Relaxed structures from a DFT study of a vacancy of N at the 180° domain wall on (10-10) in wurtzite AlN

They can include metastable forms and reference structures, such as a clean host or a free molecule. Learned potentials proposed many of the starting structures, and made any amorphous part.

The defect with the wall at one place (Al216N215, charge +3), relaxed in r2SCAN+rVV10:
431
Lattice="14.9181 0 0 0 12.4148 0 -0.0006 1.5534 24.2525" pbc="T T T"
N 2.706 2.242 0.937
Al 4.627 2.243 0.949
N 7.678 2.242 0.94
N 12.652 2.243 0.941
N 2.706 5.346 0.938
Al 4.627 5.346 0.949
N 7.677 5.346 0.941
N 12.651 5.347 0.943
Al 4.627 8.45 0.949
N 7.677 8.45 0.941
N 12.651 8.449 0.943
N 2.706 8.45 0.938
N 2.706 11.554 0.937
Al 4.627 11.553 0.949
N 7.678 11.554 0.94
N 12.652 11.554 0.941
Al 9.598 2.243 0.953
Al 14.571 2.243 0.952
Al 9.597 5.347 0.953
Al 14.571 5.348 0.955
Al 9.597 8.449 0.953
Al 14.571 8.448 0.955
Al 9.598 11.553 0.952
Al 14.571 11.553 0.952
N 0.238 0.691 1.811
Al 2.126 0.691 1.803
N 5.209 0.691 1.812
Al 7.097 0.691 1.804
N 10.183 0.691 1.813
Al 12.069 0.691 1.805
N 0.238 3.794 1.812
Al 2.125 3.795 1.803
N 5.209 3.794 1.812
Al 7.096 3.794 1.804
N 10.182 3.794 1.813
Al 12.069 3.795 1.805
N 0.239 6.898 1.815
Al 2.126 6.898 1.803
N 5.209 6.898 1.812
Al 7.096 6.898 1.805
N 10.182 6.898 1.815
Al 12.068 6.898 1.806
N 0.238 10.002 1.812
Al 2.125 10.002 1.803
N 5.209 10.002 1.812
Al 7.096 10.002 1.804
N 10.182 10.002 1.813
Al 12.069 10.002 1.805
N 2.717 0.691 3.601
Al 4.613 0.691 3.608
N 7.689 0.691 3.602
Al 9.584 0.691 3.608
N 12.663 0.691 3.601
Al 14.559 0.691 3.606
N 2.717 3.794 3.601
Al 4.613 3.794 3.608
N 7.689 3.794 3.602
Al 9.584 3.795 3.608
N 12.663 3.794 3.602
Al 14.559 3.794 3.607
N 2.717 6.898 3.601
Al 4.613 6.898 3.608
N 7.688 6.898 3.602
Al 9.584 6.898 3.608
N 12.663 6.898 3.602
Al 14.559 6.898 3.608
N 2.717 10.002 3.601
Al 4.613 10.002 3.608
N 7.688 10.002 3.602
Al 9.584 10.002 3.608
N 12.663 10.002 3.601
Al 14.559 10.002 3.607
N 0.232 2.242 4.494
Al 2.128 2.243 4.485
N 5.203 2.243 4.497
Al 7.098 2.243 4.486
N 10.175 2.243 4.495
Al 12.071 2.243 4.484
N 0.231 5.346 4.496
Al 2.127 5.347 4.485
N 5.202 5.346 4.497
Al 7.098 5.346 4.486
N 10.175 5.346 4.496
Al 12.071 5.346 4.485
N 0.232 8.45 4.494
Al 2.127 8.45 4.485
N 5.202 8.45 4.497
Al 7.098 8.45 4.486
N 10.175 8.45 4.495
Al 12.071 8.45 4.484
N 0.232 11.554 4.495
Al 2.127 11.553 4.485
N 5.202 11.554 4.497
Al 7.098 11.554 4.486
N 10.176 11.554 4.496
Al 12.071 11.554 4.485
N 2.724 2.243 6.286
Al 4.612 2.243 6.291
N 7.695 2.243 6.286
Al 9.582 2.243 6.287
N 12.669 2.243 6.284
Al 14.556 2.243 6.284
N 2.724 5.347 6.286
Al 4.611 5.347 6.291
N 7.695 5.347 6.286
Al 9.581 5.347 6.288
N 12.669 5.347 6.285
Al 14.556 5.347 6.287
N 2.724 8.45 6.287
Al 4.611 8.45 6.291
N 7.694 8.45 6.286
Al 9.581 8.45 6.287
N 12.669 8.45 6.283
Al 14.555 8.45 6.284
N 2.724 11.554 6.286
Al 4.611 11.554 6.291
N 7.695 11.553 6.286
Al 9.581 11.553 6.288
N 12.67 11.554 6.285
Al 14.556 11.553 6.286
Al 2.141 0.691 7.141
Al 7.112 0.69 7.143
Al 12.083 0.691 7.139
Al 2.141 3.795 7.141
Al 7.112 3.795 7.143
Al 12.083 3.794 7.139
Al 2.142 6.899 7.143
Al 7.111 6.899 7.145
Al 12.083 6.899 7.14
Al 2.142 10.002 7.143
Al 7.111 10.002 7.145
Al 12.083 10.001 7.14
N 0.22 0.692 7.154
N 5.191 0.691 7.161
N 10.165 0.691 7.154
N 0.22 3.793 7.155
N 5.191 3.795 7.161
N 10.165 3.795 7.154
N 0.221 6.9 7.153
N 5.19 6.898 7.162
N 10.164 6.899 7.154
N 0.221 10.001 7.153
N 5.19 10.002 7.162
N 10.164 10.001 7.154
Al 0.316 0.693 9.016
N 2.234 0.691 9.034
Al 5.296 0.69 9.028
N 7.212 0.69 9.032
Al 10.262 0.69 9.02
N 12.183 0.692 9.029
Al 0.316 3.793 9.016
N 2.234 3.795 9.034
Al 5.296 3.796 9.028
N 7.212 3.796 9.032
Al 10.262 3.796 9.02
N 12.183 3.794 9.029
Al 0.315 6.906 9.015
N 2.232 6.898 9.036
Al 5.293 6.9 9.03
N 7.21 6.9 9.032
Al 10.261 6.903 9.02
N 12.182 6.901 9.028
Al 0.315 9.995 9.015
N 2.232 10.002 9.036
Al 5.293 10.001 9.03
N 7.21 10.001 9.032
Al 10.261 9.998 9.02
N 12.182 10 9.028
Al 2.829 2.243 9.87
N 4.712 2.243 9.91
Al 7.798 2.243 9.875
N 9.685 2.243 9.898
Al 12.763 2.243 9.875
N 14.655 2.243 9.909
Al 2.826 5.348 9.877
N 4.708 5.346 9.912
Al 7.796 5.35 9.88
N 9.684 5.349 9.896
Al 12.757 5.349 9.872
N 14.647 5.348 9.887
Al 2.822 8.45 9.886
N 4.707 8.45 9.91
Al 7.794 8.45 9.885
N 9.683 8.45 9.905
Al 12.762 8.45 9.881
N 14.652 8.45 9.908
Al 2.826 11.553 9.877
N 4.708 11.555 9.912
Al 7.796 11.551 9.88
N 9.684 11.552 9.896
Al 12.757 11.552 9.872
N 14.647 11.553 9.887
Al 0.337 5.38 11.635
Al 0.337 11.521 11.635
Al 0.358 2.243 11.669
N 2.244 2.243 11.697
Al 5.331 2.243 11.684
N 7.216 2.243 11.69
Al 10.279 2.243 11.673
N 12.18 2.243 11.695
N 2.227 5.339 11.704
N 12.183 5.348 11.691
Al 5.323 5.356 11.689
N 7.211 5.351 11.693
Al 10.283 5.361 11.671
Al 0.338 8.451 11.684
N 2.229 8.451 11.701
Al 5.315 8.451 11.691
N 7.208 8.451 11.695
Al 10.284 8.451 11.686
N 12.183 8.451 11.694
Al 5.323 11.545 11.689
Al 10.283 11.54 11.671
N 2.227 11.562 11.704
N 7.211 11.55 11.693
N 12.183 11.553 11.691
Al 2.869 3.79 12.55
Al 2.869 13.111 12.55
N 4.746 3.794 12.6
Al 7.794 3.799 12.564
N 9.692 3.801 12.564
Al 12.744 3.796 12.568
N 14.656 3.793 12.573
Al 2.829 6.902 12.582
N 4.72 6.898 12.594
Al 7.8 6.903 12.581
N 9.701 6.899 12.591
Al 12.758 6.901 12.58
N 14.668 6.892 12.598
Al 2.829 9.999 12.582
N 4.72 10.003 12.594
Al 7.8 9.998 12.581
N 9.701 10.002 12.591
Al 12.758 10 12.58
N 14.668 10.009 12.598
N 4.746 13.107 12.6
Al 7.794 13.102 12.564
N 9.692 13.1 12.564
Al 12.744 13.106 12.568
N 14.656 13.108 12.573
Al 0.474 4.138 14.18
Al 0.474 12.764 14.18
Al 10.226 3.882 14.33
Al 10.226 13.019 14.33
N 2.244 3.79 14.387
Al 5.353 3.792 14.384
N 7.261 3.786 14.388
N 12.163 3.819 14.368
Al 0.337 6.949 14.383
N 2.231 6.891 14.389
Al 5.324 6.906 14.376
N 7.215 6.902 14.38
Al 10.283 6.916 14.378
N 12.186 6.898 14.383
Al 0.337 9.952 14.383
N 2.231 10.011 14.389
Al 5.324 9.996 14.376
N 7.215 10 14.38
Al 10.283 9.985 14.378
N 12.186 10.003 14.383
N 2.244 13.112 14.387
Al 5.353 13.109 14.384
N 7.261 13.115 14.388
N 12.163 13.082 14.368
Al 2.854 2.243 15.281
N 4.735 2.243 15.281
Al 7.853 2.243 15.28
N 9.867 2.243 15.281
Al 12.06 2.243 15.281
N 4.748 5.341 15.277
Al 2.872 5.372 15.301
Al 7.797 5.365 15.287
N 9.694 5.37 15.289
Al 12.748 5.356 15.287
N 14.66 5.356 15.291
Al 2.835 8.451 15.287
N 4.724 8.451 15.279
Al 7.802 8.451 15.282
N 9.701 8.451 15.285
Al 12.753 8.451 15.288
N 14.656 8.451 15.299
Al 2.872 11.529 15.301
Al 7.797 11.537 15.287
N 9.694 11.532 15.289
Al 12.748 11.545 15.287
N 14.66 11.546 15.291
N 4.748 11.561 15.277
N 2.244 2.244 17.067
Al 5.353 2.244 17.073
N 7.262 2.244 17.062
N 12.163 2.244 17.102
N 2.247 5.346 17.07
N 12.185 5.345 17.071
Al 0.359 5.363 17.09
Al 5.332 5.356 17.081
N 7.22 5.351 17.074
Al 10.28 5.361 17.087
Al 0.34 8.451 17.094
N 2.235 8.451 17.07
Al 5.319 8.451 17.077
N 7.214 8.451 17.071
Al 10.283 8.451 17.083
N 12.184 8.451 17.076
Al 0.359 11.539 17.09
Al 5.332 11.546 17.081
Al 10.28 11.54 17.087
N 2.247 11.556 17.07
N 7.22 11.55 17.074
N 12.185 11.557 17.071
Al 10.227 2.244 17.18
Al 0.478 2.244 17.491
Al 2.873 3.827 17.986
N 4.748 3.79 17.963
Al 7.797 3.811 17.988
N 9.693 3.815 17.989
Al 12.748 3.808 17.984
N 14.658 3.812 17.979
Al 2.834 6.909 17.982
N 4.725 6.898 17.966
Al 7.802 6.906 17.981
N 9.699 6.902 17.974
Al 12.766 6.904 17.982
N 14.669 6.894 17.97
Al 2.834 9.993 17.982
N 4.725 10.004 17.966
Al 7.802 9.996 17.981
N 9.699 9.999 17.974
Al 12.766 9.998 17.982
N 14.669 10.008 17.97
Al 2.873 13.075 17.986
N 4.748 13.112 17.963
Al 7.797 13.091 17.988
N 9.693 13.087 17.989
Al 12.748 13.094 17.984
N 14.658 13.09 17.979
N 2.229 3.794 19.748
N 2.229 13.108 19.748
Al 0.335 3.828 19.833
Al 5.32 3.795 19.78
N 7.212 3.795 19.765
Al 10.28 3.806 19.796
N 12.183 3.798 19.764
Al 0.336 6.907 19.779
N 2.232 6.899 19.758
Al 5.312 6.901 19.772
N 7.209 6.899 19.761
Al 10.279 6.904 19.778
N 12.179 6.9 19.761
Al 0.336 9.995 19.779
N 2.232 10.004 19.758
Al 5.312 10.001 19.772
N 7.209 10.003 19.761
Al 10.279 9.999 19.778
N 12.179 10.002 19.761
Al 0.335 13.074 19.833
Al 5.32 13.107 19.78
N 7.212 13.107 19.765
Al 10.28 13.096 19.796
N 12.183 13.104 19.764
N 14.667 2.244 20.648
Al 2.831 2.244 20.664
N 4.719 2.244 20.652
Al 7.802 2.244 20.666
N 9.698 2.244 20.659
Al 12.762 2.244 20.668
N 4.719 5.345 20.652
Al 2.83 5.354 20.664
Al 7.799 5.352 20.666
N 9.694 5.353 20.665
Al 12.759 5.357 20.671
N 14.657 5.364 20.67
Al 2.827 8.451 20.663
N 4.719 8.451 20.654
Al 7.797 8.451 20.664
N 9.692 8.451 20.661
Al 12.766 8.451 20.666
N 14.662 8.451 20.658
Al 2.83 11.548 20.664
N 9.694 11.549 20.665
Al 12.759 11.546 20.671
N 14.657 11.538 20.67
N 4.719 11.557 20.652
Al 7.799 11.55 20.666
N 2.221 2.244 22.439
N 7.196 2.244 22.445
N 12.17 2.244 22.447
N 2.221 5.346 22.442
N 7.195 5.348 22.447
N 2.221 8.451 22.443
N 7.194 8.451 22.446
N 12.167 8.451 22.447
N 2.221 11.556 22.442
N 7.195 11.555 22.447
Al 0.336 2.244 22.477
Al 5.31 2.244 22.467
Al 10.28 2.244 22.473
Al 5.309 5.348 22.465
N 12.166 5.349 22.451
Al 0.335 5.355 22.481
Al 10.278 5.351 22.474
Al 0.334 8.451 22.469
Al 5.308 8.451 22.464
Al 10.278 8.451 22.469
Al 0.335 11.547 22.481
Al 5.309 11.554 22.465
Al 10.278 11.552 22.474
N 12.166 11.554 22.451
Al 2.807 3.796 23.32
N 4.723 3.795 23.316
Al 7.777 3.796 23.322
N 9.697 3.796 23.321
Al 12.747 3.797 23.324
N 14.668 3.796 23.317
Al 2.806 6.901 23.32
N 4.723 6.899 23.316
Al 7.776 6.901 23.323
N 9.696 6.901 23.323
Al 12.747 6.902 23.326
N 14.668 6.903 23.324
Al 2.806 10.002 23.32
N 4.723 10.003 23.316
Al 7.776 10.002 23.323
N 9.696 10.001 23.323
Al 12.747 10.001 23.326
N 14.668 9.999 23.324
Al 2.807 13.106 23.32
N 4.723 13.107 23.316
Al 7.777 13.106 23.322
N 9.697 13.107 23.321
Al 12.747 13.105 23.324
N 14.668 13.106 23.317

The defect with the wall at one place (Al216N215, charge +3), relaxed in r2SCAN+rVV10:
431
Lattice="14.9181 0 0 0 12.4148 0 -0.0006 1.5534 24.2525" pbc="T T T"
N 2.728 2.245 0.936
Al 4.649 2.247 0.929
N 7.7 2.244 0.941
Al 9.617 2.244 0.938
N 12.677 2.243 0.945
Al 14.595 2.25 0.923
N 2.728 5.344 0.936
Al 4.649 5.342 0.929
N 7.7 5.345 0.941
Al 9.617 5.345 0.938
N 12.677 5.347 0.945
Al 14.595 5.339 0.923
Al 4.648 8.449 0.928
N 7.697 8.449 0.94
Al 9.614 8.448 0.937
N 12.676 8.45 0.943
N 2.726 8.451 0.938
Al 14.593 8.452 0.924
N 2.726 11.553 0.938
Al 4.648 11.555 0.928
N 7.697 11.555 0.94
Al 9.614 11.556 0.937
N 12.676 11.554 0.943
Al 14.593 11.552 0.924
N 0.263 0.692 1.796
Al 2.153 0.693 1.781
N 5.226 0.693 1.805
Al 7.114 0.694 1.788
N 10.201 0.69 1.82
Al 12.084 0.692 1.786
N 0.258 3.795 1.817
Al 2.148 3.795 1.79
N 5.227 3.795 1.813
Al 7.116 3.795 1.794
N 10.203 3.795 1.819
Al 12.088 3.795 1.794
N 0.263 6.897 1.796
Al 2.153 6.896 1.781
N 5.226 6.896 1.805
Al 7.114 6.895 1.788
N 10.201 6.899 1.82
Al 12.084 6.897 1.786
N 0.255 10.002 1.818
Al 2.147 10.002 1.784
N 5.225 10.002 1.806
Al 7.112 10.002 1.784
N 10.198 10.002 1.819
Al 12.081 10.002 1.778
Al 14.572 0.724 3.544
Al 14.572 6.865 3.544
N 2.727 0.692 3.599
Al 4.627 0.705 3.579
N 7.699 0.696 3.602
Al 9.587 0.701 3.598
N 12.682 0.684 3.613
N 2.727 3.795 3.603
Al 4.626 3.795 3.594
N 7.702 3.795 3.604
Al 9.595 3.795 3.599
N 12.681 3.795 3.61
Al 14.571 3.795 3.593
N 2.727 6.898 3.599
Al 4.627 6.884 3.579
N 7.698 6.894 3.602
Al 9.587 6.889 3.598
N 12.682 6.906 3.613
N 2.73 10.002 3.604
Al 4.631 10.002 3.581
N 7.693 10.002 3.598
Al 9.579 10.002 3.592
N 12.666 10.002 3.606
Al 14.552 10.002 3.578
N 0.241 2.237 4.507
Al 2.152 2.245 4.489
N 5.209 2.243 4.499
Al 7.11 2.247 4.489
N 10.19 2.242 4.503
Al 12.081 2.247 4.49
Al 2.151 5.344 4.489
N 5.209 5.346 4.499
Al 7.11 5.343 4.489
N 10.19 5.347 4.503
Al 12.081 5.343 4.49
N 0.241 5.353 4.507
Al 2.166 8.45 4.476
N 5.218 8.444 4.473
Al 7.116 8.446 4.472
N 0.254 8.452 4.482
N 10.164 8.451 4.508
Al 12.04 8.455 4.458
Al 12.04 11.549 4.458
N 0.254 11.553 4.482
Al 2.166 11.555 4.476
N 5.218 11.56 4.473
Al 7.116 11.558 4.472
N 10.164 11.553 4.508
Al 14.435 8.108 6.089
Al 14.435 11.897 6.089
Al 4.683 8.364 6.239
Al 4.683 11.641 6.239
N 2.724 2.243 6.292
N 7.694 2.246 6.289
N 12.679 2.235 6.297
Al 4.627 2.26 6.287
Al 9.585 2.25 6.285
Al 14.572 2.294 6.291
N 2.724 5.347 6.292
Al 4.627 5.33 6.287
N 7.694 5.344 6.289
Al 9.585 5.34 6.285
Al 14.572 5.296 6.291
N 12.679 5.355 6.297
N 2.747 8.427 6.276
N 7.648 8.46 6.297
Al 9.557 8.453 6.292
N 12.665 8.456 6.295
N 7.648 11.545 6.297
N 12.665 11.549 6.295
N 2.747 11.578 6.276
Al 9.557 11.552 6.292
N 0.25 0.7 7.199
Al 2.162 0.701 7.196
N 5.215 0.714 7.197
Al 7.113 0.709 7.196
N 10.161 0.685 7.186
Al 12.037 0.716 7.21
N 0.253 3.795 7.208
Al 2.157 3.795 7.197
N 5.208 3.795 7.194
Al 7.107 3.795 7.191
N 10.185 3.795 7.188
Al 12.074 3.795 7.196
N 0.25 6.89 7.199
Al 2.162 6.889 7.196
N 5.216 6.876 7.197
Al 7.113 6.881 7.196
N 10.161 6.905 7.186
Al 12.037 6.874 7.21
Al 2.849 10.002 7.19
N 5.043 10.002 7.189
Al 7.057 10.002 7.189
N 10.174 10.002 7.189
Al 12.056 10.002 7.19
N 2.724 0.689 8.98
Al 4.629 0.706 8.995
N 7.689 0.696 8.983
Al 9.577 0.7 8.99
N 12.662 0.69 8.979
Al 14.551 0.707 8.998
N 2.726 3.795 8.984
Al 4.627 3.795 8.992
N 7.695 3.795 8.979
Al 9.59 3.795 8.985
N 12.675 3.795 8.979
Al 14.569 3.795 9.003
N 2.724 6.901 8.98
Al 4.629 6.885 8.995
N 7.689 6.895 8.983
Al 9.577 6.89 8.99
N 12.662 6.901 8.979
Al 14.551 6.883 8.998
N 2.747 10.003 9.011
N 7.648 10.003 8.971
Al 9.556 10.003 8.982
N 12.665 10.003 8.976
Al 4.682 10.003 9.089
Al 14.431 10.003 9.401
N 0.241 2.238 9.879
Al 2.143 2.248 9.891
N 5.21 2.247 9.883
N 10.184 2.243 9.874
Al 7.107 2.25 9.889
Al 12.075 2.253 9.891
Al 2.143 5.343 9.891
N 5.21 5.344 9.883
Al 7.107 5.34 9.889
N 10.184 5.348 9.874
Al 12.075 5.337 9.891
N 0.241 5.352 9.879
N 0.252 8.434 9.888
Al 2.161 8.438 9.893
N 5.216 8.431 9.898
Al 7.112 8.435 9.896
Al 12.036 8.419 9.895
N 10.161 8.456 9.871
N 10.161 11.549 9.871
N 0.252 11.571 9.888
Al 2.161 11.567 9.893
N 5.216 11.574 9.898
Al 7.112 11.57 9.896
Al 12.036 11.586 9.895
N 2.73 2.244 11.67
Al 4.631 2.248 11.687
N 7.701 2.244 11.67
Al 9.597 2.245 11.681
N 12.677 2.243 11.667
Al 14.574 2.252 11.688
N 2.73 5.346 11.67
Al 4.631 5.343 11.687
N 7.701 5.347 11.67
Al 9.597 5.346 11.681
N 12.677 5.348 11.667
Al 14.574 5.339 11.687
N 2.726 8.448 11.673
Al 4.63 8.441 11.705
Al 14.574 8.418 11.742
N 7.697 8.451 11.674
Al 9.589 8.451 11.689
N 12.681 8.453 11.657
N 2.726 11.557 11.673
Al 4.63 11.565 11.705
N 7.697 11.554 11.674
Al 9.589 11.554 11.689
N 12.681 11.553 11.657
Al 14.574 11.587 11.742
N 0.247 3.795 12.567
Al 2.144 3.795 12.574
N 5.218 3.795 12.57
Al 7.112 3.795 12.573
N 10.191 3.795 12.562
Al 12.083 3.795 12.572
N 0.252 6.883 12.579
Al 2.15 6.89 12.58
N 5.215 6.893 12.574
Al 7.11 6.894 12.575
N 10.19 6.901 12.561
Al 12.079 6.892 12.573
N 0.242 10.003 12.557
Al 2.147 10.003 12.576
N 5.211 10.003 12.568
Al 7.107 10.003 12.575
N 10.19 10.003 12.561
Al 12.078 10.003 12.573
N 0.252 13.123 12.579
Al 2.15 13.116 12.58
N 5.215 13.112 12.574
Al 7.111 13.111 12.575
N 10.19 13.104 12.561
Al 12.079 13.114 12.573
N 12.688 10.003 14.348
N 2.742 3.796 14.356
Al 4.631 3.796 14.378
N 7.715 3.795 14.355
Al 9.601 3.795 14.373
N 12.688 3.796 14.352
Al 14.575 3.796 14.378
N 2.743 6.898 14.359
Al 4.631 6.896 14.383
N 7.714 6.899 14.355
Al 9.6 6.899 14.374
N 12.688 6.9 14.35
Al 14.574 6.892 14.39
N 2.739 10.003 14.355
Al 4.629 10.003 14.382
N 7.713 10.003 14.354
Al 9.599 10.003 14.376
Al 14.573 10.003 14.386
N 2.743 13.108 14.359
Al 4.631 13.11 14.383
N 7.714 13.107 14.355
Al 9.6 13.107 14.374
N 12.688 13.106 14.35
Al 14.574 13.114 14.39
N 0.241 2.247 15.233
Al 2.162 2.246 15.235
N 5.213 2.245 15.232
Al 7.133 2.245 15.232
N 10.186 2.243 15.225
Al 12.103 2.245 15.229
N 0.241 5.344 15.233
Al 2.162 5.345 15.235
N 5.213 5.346 15.232
Al 7.133 5.346 15.232
N 10.186 5.348 15.225
Al 12.103 5.346 15.229
Al 2.162 8.45 15.233
N 0.241 8.45 15.226
N 5.212 8.451 15.23
Al 7.132 8.45 15.231
N 10.186 8.451 15.224
Al 12.102 8.451 15.229
N 0.241 11.556 15.226
Al 2.162 11.556 15.233
N 5.212 11.555 15.23
Al 7.132 11.556 15.231
N 10.186 11.555 15.225
Al 12.102 11.555 15.229
Al 0.339 2.245 17.116
N 2.258 2.244 17.104
Al 5.313 2.244 17.114
N 7.232 2.244 17.102
Al 10.283 2.244 17.11
N 12.203 2.244 17.099
Al 0.339 5.346 17.116
N 2.258 5.347 17.104
Al 5.313 5.347 17.114
N 7.232 5.348 17.102
Al 10.283 5.348 17.11
N 12.203 5.348 17.099
Al 0.338 8.451 17.113
N 2.257 8.451 17.102
Al 5.312 8.451 17.114
N 7.231 8.451 17.101
Al 10.282 8.451 17.11
N 12.204 8.451 17.098
Al 0.338 11.555 17.113
N 2.257 11.555 17.102
Al 5.312 11.555 17.114
N 7.231 11.555 17.102
Al 10.283 11.555 17.11
N 12.204 11.555 17.098
Al 2.842 3.796 17.968
N 4.728 3.796 17.976
Al 7.814 3.796 17.966
N 9.701 3.796 17.973
Al 12.784 3.796 17.965
N 14.671 3.796 17.976
Al 2.841 6.899 17.966
N 4.727 6.9 17.974
Al 7.813 6.899 17.966
N 9.7 6.9 17.973
Al 12.784 6.899 17.964
N 14.671 6.9 17.973
Al 2.84 10.003 17.966
N 4.727 10.003 17.974
Al 7.813 10.003 17.965
N 9.7 10.003 17.973
Al 12.784 10.003 17.964
N 14.671 10.003 17.972
Al 2.841 13.107 17.966
N 4.727 13.107 17.974
Al 7.813 13.107 17.966
N 9.7 13.107 17.973
Al 12.784 13.107 17.964
N 14.671 13.107 17.973
Al 0.351 3.796 19.769
N 2.247 3.796 19.764
Al 5.326 3.796 19.77
N 7.221 3.796 19.763
Al 10.296 3.796 19.769
N 12.192 3.796 19.762
Al 0.351 6.9 19.768
N 2.246 6.9 19.762
Al 5.325 6.9 19.769
N 7.221 6.9 19.763
Al 10.296 6.899 19.769
N 12.192 6.9 19.762
Al 0.351 10.003 19.768
N 2.246 10.003 19.762
Al 5.325 10.003 19.769
N 7.221 10.003 19.763
Al 10.296 10.003 19.769
N 12.192 10.003 19.762
Al 0.351 13.107 19.768
N 2.246 13.107 19.763
Al 5.325 13.107 19.769
N 7.221 13.107 19.763
Al 10.296 13.107 19.769
N 12.192 13.107 19.762
Al 2.838 2.244 20.646
Al 7.811 2.244 20.647
Al 12.782 2.244 20.646
Al 2.839 5.348 20.646
Al 7.812 5.348 20.647
Al 12.782 5.348 20.646
Al 2.838 8.451 20.646
Al 7.811 8.451 20.647
Al 12.782 8.451 20.646
Al 2.839 11.555 20.645
Al 7.811 11.555 20.647
Al 12.782 11.555 20.646
N 4.734 2.244 20.657
N 9.707 2.244 20.659
N 14.678 2.244 20.657
N 4.734 5.348 20.656
N 9.707 5.348 20.659
N 14.678 5.348 20.655
N 4.734 8.451 20.657
N 9.707 8.451 20.658
N 14.678 8.452 20.656
N 4.734 11.555 20.657
N 9.707 11.555 20.659
N 14.678 11.555 20.655
Al 0.354 2.244 22.448
N 2.24 2.244 22.446
Al 5.328 2.245 22.449
N 7.215 2.245 22.447
N 12.186 2.244 22.447
Al 0.354 5.348 22.445
N 2.24 5.348 22.444
Al 5.329 5.348 22.448
N 7.215 5.348 22.447
N 12.185 5.348 22.448
Al 0.354 8.451 22.447
N 2.24 8.451 22.446
Al 5.328 8.451 22.449
N 7.215 8.451 22.447
N 12.186 8.451 22.447
Al 0.354 11.555 22.445
N 2.24 11.555 22.445
Al 5.328 11.555 22.449
N 7.214 11.555 22.447
N 12.185 11.555 22.447
Al 10.298 2.244 22.452
Al 10.298 5.348 22.452
Al 10.298 8.451 22.452
Al 10.297 11.555 22.452
Al 2.826 3.797 23.301
N 4.745 3.797 23.315
Al 7.799 3.797 23.306
N 9.72 3.796 23.323
Al 12.767 3.796 23.305
N 14.688 3.797 23.314
Al 2.826 6.899 23.301
N 4.745 6.899 23.315
Al 7.799 6.899 23.306
N 9.72 6.9 23.323
Al 12.767 6.9 23.305
N 14.688 6.899 23.314
Al 2.826 10.004 23.3
N 4.744 10.003 23.315
Al 7.798 10.003 23.305
N 9.719 10.003 23.323
Al 12.768 10.003 23.302
N 14.689 10.005 23.316
Al 2.826 13.107 23.3
N 4.744 13.107 23.315
Al 7.798 13.108 23.305
N 9.719 13.107 23.323
Al 12.768 13.107 23.302
N 14.689 13.106 23.316
